Relaxed surfaces of Ta26C27 (Fm-3m)

Miller indices refer to the conventional cell with roughly a = 13.4 Å. A slab's termination, or an adsorbate's site, needn't be the most stable one. Unless it was free, the lattice is the bulk crystal's, which may come from another functional.

A (100) slab (54 C and 52 Ta atoms), relaxed in r2SCAN:
106
Lattice="9.4539 0 0 0 9.4539 0 0 0 26.1166" pbc="T T F"
C 0 0 7.319
C 3.139 3.139 7.417
C 6.315 3.139 7.417
C 3.139 6.315 7.417
C 6.315 6.315 7.417
C 3.152 0 7.461
C 6.302 0 7.461
C 0 3.152 7.461
C 0 6.302 7.461
Ta 1.545 1.545 7.647
Ta 7.909 1.545 7.647
Ta 4.727 1.561 7.627
Ta 1.561 4.727 7.627
Ta 4.727 4.727 7.586
Ta 7.893 4.727 7.627
Ta 1.545 7.909 7.647
Ta 4.727 7.893 7.627
Ta 7.909 7.909 7.647
C 1.588 1.588 9.704
C 4.727 1.556 9.691
C 7.865 1.588 9.704
Ta 3.205 3.205 9.732
Ta 6.249 3.205 9.732
C 1.556 4.727 9.691
C 4.727 4.727 9.662
C 7.898 4.727 9.691
Ta 3.205 6.249 9.732
Ta 6.249 6.249 9.732
C 1.588 7.865 9.704
C 4.727 7.898 9.691
C 7.865 7.865 9.704
Ta 3.08 0 9.752
Ta 6.374 0 9.752
Ta 0 3.08 9.752
Ta 0 6.374 9.752
Ta 1.538 1.538 11.881
Ta 7.916 1.538 11.881
Ta 4.727 1.592 11.902
Ta 1.592 4.727 11.902
Ta 4.727 4.727 11.853
Ta 7.862 4.727 11.902
Ta 1.538 7.916 11.881
Ta 4.727 7.862 11.902
Ta 7.916 7.916 11.881
C 0 0 12.009
C 3.156 0 11.97
C 6.298 0 11.97
C 3.142 3.142 11.952
C 6.312 3.142 11.952
C 0 3.156 11.97
C 0 6.298 11.97
C 3.142 6.312 11.952
C 6.312 6.312 11.952
C 4.727 1.571 14.146
C 1.571 4.727 14.146
C 4.727 4.727 14.108
C 7.883 4.727 14.146
C 4.727 7.883 14.146
Ta 3.135 0 14.214
Ta 6.319 0 14.214
C 1.585 1.585 14.164
C 7.869 1.585 14.164
Ta 0 3.135 14.214
Ta 3.189 3.189 14.236
Ta 6.265 3.189 14.236
Ta 0 6.319 14.214
Ta 3.189 6.265 14.236
Ta 6.265 6.265 14.236
C 1.585 7.869 14.164
C 7.869 7.869 14.164
Ta 0 0 14.264
C 3.171 0 16.426
C 6.283 0 16.426
Ta 1.522 1.522 16.385
Ta 7.932 1.522 16.385
Ta 4.727 1.647 16.365
C 3.139 3.139 16.412
C 6.315 3.139 16.412
C 0 3.171 16.426
Ta 1.647 4.727 16.365
Ta 7.807 4.727 16.365
C 0 6.283 16.426
C 3.139 6.315 16.412
C 6.315 6.315 16.412
Ta 4.727 7.807 16.365
Ta 1.522 7.932 16.385
Ta 7.932 7.932 16.385
C 0 0 16.455
Ta 0 0 18.531
Ta 3.166 0 18.489
Ta 6.288 0 18.489
Ta 0 3.166 18.489
Ta 3.182 3.182 18.47
Ta 6.272 3.182 18.47
Ta 0 6.288 18.489
Ta 3.182 6.272 18.47
Ta 6.272 6.272 18.47
C 1.588 1.588 18.7
C 4.727 1.575 18.656
C 7.866 1.588 18.7
C 1.575 4.727 18.656
C 7.879 4.727 18.656
C 1.588 7.866 18.7
C 4.727 7.879 18.656
C 7.866 7.866 18.7
C 4.727 4.727 18.798
